Relaxed structures: Fm-3m CdF2(111) on C2/c LuNbO4(22-1)

4 cells of CdF2(111) on 1 of LuNbO4(22-1), with [1-21] along [1-10]; the film is strained by −1.8% and −3.5% in the plane and +3.9% along its normal. The learned potential PET-MAD placed the film on the substrate, for up to three pairs of terminations. DFT then relaxed up to 6 Å on each side of the interface, with the rest of the substrate held and the rest of the film rigid, and the same atoms of each slab alone.

The interface (24 Cd, 48 F, 14 Lu, 14 Nb and 56 O atoms), relaxed in r2SCAN+rVV10:
156
Lattice="6.385 0 0 -0.1143 7.4363 0 0 0 53.76" pbc="T T F"
O 4.038 3.954 7.183
O 2.681 6.439 8.236
O 0.327 4.419 8.277
O 0.212 0.345 8.413
Nb 4.392 4.169 8.856
Nb 0.98 6.111 8.856
Lu 4.401 0.349 9.075
Lu 0.993 2.435 9.095
O 5.173 2.448 9.379
O 2.691 3.79 9.649
O 5.026 5.901 9.624
O 2.446 0.925 10.073
O 1.118 5.865 10.712
O 4.832 0.648 11.227
O 0.732 2.743 11.184
O 4.626 4.105 11.565
Nb 5.389 2.41 11.827
Lu 2.357 4.275 11.838
Nb 2.54 0.535 11.924
Lu 5.578 6.094 11.909
O 3.24 6.292 12.331
O 3.157 2.245 12.52
O 0.834 0.279 12.587
O 0.469 4.61 13.073
O 5.584 2.136 13.645
O 5.22 6.493 14.103
O 2.897 4.463 14.159
O 2.809 0.467 14.388
Nb 3.497 6.194 14.729
Lu 0.496 0.618 14.797
Lu 3.72 2.478 14.836
Nb 0.605 4.339 14.905
O 1.407 2.63 15.245
O 5.267 4.04 15.531
O 1.205 6.07 15.475
O 5.017 0.961 15.989
O 3.633 5.923 16.561
O 3.383 2.844 17.019
O 1.06 0.814 17.074
O 0.858 4.254 17.304
Nb 1.661 2.545 17.645
Lu 4.93 4.406 17.713
Nb 5.153 0.69 17.82
Lu 1.769 6.266 17.752
O 5.841 6.417 18.161
O 3.431 0.391 18.446
O 5.753 2.421 18.391
O 3.066 4.748 18.904
O 1.796 2.274 19.476
O 1.432 6.631 19.934
O 5.495 4.601 19.989
O 5.407 0.605 20.22
Lu 3.094 0.756 20.628
Nb 6.095 6.332 20.56
Lu 6.318 2.616 20.667
Nb 3.202 4.477 20.736
O 4.005 2.768 21.076
O 3.803 6.208 21.306
O 1.48 4.178 21.362
O 1.23 1.099 21.82
O 6.225 6.062 22.392
O 5.99 2.98 22.846
O 3.668 0.958 22.905
O 3.441 4.386 23.136
Nb 4.269 2.691 23.47
Lu 1.139 4.55 23.548
Nb 1.375 0.806 23.64
Lu 4.351 6.402 23.6
O 2.07 6.553 23.96
O 1.956 2.535 24.247
O 6.045 0.502 24.299
O 5.643 4.887 24.725
O 4.412 2.437 25.297
O 1.734 4.755 25.818
O 3.993 6.814 25.815
O 1.633 0.694 26.136
Lu 5.737 0.853 26.453
Lu 2.494 2.764 26.456
Nb 2.316 6.429 26.523
Nb 5.721 4.545 26.554
O 0.215 2.891 26.872
O 0.029 6.23 27.134
O 3.97 4.361 27.178
F 3.917 1.412 27.517
O 2.523 6.444 28.41
F 2.293 2.824 28.649
F 6.002 0.84 28.705
F 5.864 4.48 28.927
Cd 3.611 4.593 29.458
Cd 0.491 6.398 29.538
Cd 3.656 0.753 29.605
Cd 0.4 2.668 29.732
F 4.574 2.653 30.346
F 4.684 6.42 30.35
F 1.595 0.836 30.464
F 1.592 4.599 30.48
F 3.719 0.792 32
F 0.435 2.678 31.988
F 3.693 4.535 31.979
F 0.413 6.406 31.963
Cd 1.573 0.805 32.822
Cd 4.709 2.682 32.811
Cd 1.534 4.554 32.796
Cd 4.694 6.383 32.798
F 5.831 0.825 33.632
F 2.584 2.683 33.615
F 5.795 4.536 33.638
F 2.552 6.396 33.633
F 1.587 0.803 35.191
F 4.751 2.663 35.191
F 1.53 4.522 35.191
F 4.694 6.381 35.191
Cd 5.841 0.809 36.017
Cd 2.62 2.668 36.017
Cd 5.784 4.527 36.017
Cd 2.563 6.386 36.017
F 3.71 0.814 36.842
F 0.489 2.673 36.842
F 3.653 4.532 36.842
F 0.432 6.392 36.842
F 5.844 0.803 38.417
F 2.623 2.663 38.417
F 5.787 4.522 38.417
F 2.566 6.381 38.417
Cd 3.713 0.809 39.243
Cd 0.492 2.668 39.243
Cd 3.656 4.527 39.243
Cd 0.435 6.386 39.243
F 1.582 0.814 40.068
F 4.746 2.673 40.068
F 1.525 4.532 40.068
F 4.689 6.392 40.068
F 3.718 0.794 41.623
F 0.497 2.653 41.623
F 3.661 4.512 41.623
F 0.44 6.371 41.623
Cd 1.587 0.797 42.451
Cd 4.751 2.656 42.451
Cd 1.53 4.515 42.451
Cd 4.694 6.374 42.451
F 5.843 0.802 43.264
F 2.622 2.661 43.264
F 5.786 4.52 43.264
F 2.565 6.379 43.264
F 1.595 0.781 44.819
F 4.759 2.64 44.819
F 1.538 4.499 44.819
F 4.702 6.358 44.819
Cd 5.849 0.782 45.666
Cd 2.628 2.641 45.666
Cd 5.792 4.5 45.666
Cd 2.571 6.359 45.666
F 3.724 0.778 46.508
F 0.503 2.637 46.508
F 3.667 4.496 46.508
F 0.446 6.355 46.508

The strained slab of Fm-3m CdF2(111) alone (24 Cd and 48 F atoms), relaxed in r2SCAN+rVV10:
72
Lattice="6.385 0 0 -0.1143 7.4363 0 0 0 32" pbc="T T F"
F 5.836 0.848 7.128
F 2.615 2.707 7.128
F 5.779 4.566 7.128
F 2.558 6.425 7.128
Cd 3.709 0.844 7.971
Cd 0.488 2.703 7.971
Cd 3.652 4.563 7.971
Cd 0.431 6.422 7.971
F 1.579 0.848 8.794
F 4.743 2.707 8.794
F 1.522 4.566 8.794
F 4.686 6.425 8.794
F 3.718 0.828 10.355
F 0.497 2.687 10.355
F 3.661 4.546 10.355
F 0.44 6.405 10.355
Cd 1.587 0.831 11.181
Cd 4.751 2.69 11.181
Cd 1.53 4.549 11.181
Cd 4.694 6.408 11.181
F 5.842 0.834 12.004
F 2.621 2.694 12.004
F 5.785 4.553 12.004
F 2.564 6.412 12.004
F 1.596 0.813 13.563
F 4.76 2.672 13.563
F 1.539 4.532 13.563
F 4.703 6.391 13.563
Cd 5.85 0.819 14.389
Cd 2.629 2.678 14.389
Cd 5.793 4.537 14.389
Cd 2.572 6.396 14.389
F 3.719 0.824 15.214
F 0.498 2.683 15.214
F 3.662 4.542 15.214
F 0.441 6.401 15.214
F 5.853 0.813 16.788
F 2.631 2.672 16.788
F 5.795 4.532 16.788
F 2.574 6.391 16.788
Cd 3.722 0.819 17.614
Cd 0.501 2.678 17.614
Cd 3.665 4.537 17.614
Cd 0.443 6.396 17.614
F 1.591 0.824 18.439
F 4.755 2.683 18.439
F 1.534 4.542 18.439
F 4.697 6.401 18.439
F 3.726 0.804 19.995
F 0.505 2.663 19.995
F 3.669 4.522 19.995
F 0.448 6.381 19.995
Cd 1.596 0.807 20.823
Cd 4.76 2.666 20.823
Cd 1.539 4.525 20.823
Cd 4.703 6.384 20.823
F 5.852 0.811 21.636
F 2.631 2.67 21.636
F 5.795 4.529 21.636
F 2.574 6.389 21.636
F 1.604 0.791 23.191
F 4.768 2.65 23.191
F 1.547 4.509 23.191
F 4.711 6.368 23.191
Cd 5.858 0.791 24.038
Cd 2.637 2.651 24.038
Cd 5.801 4.51 24.038
Cd 2.58 6.369 24.038
F 3.733 0.787 24.879
F 0.512 2.647 24.879
F 3.675 4.506 24.879
F 0.455 6.365 24.879
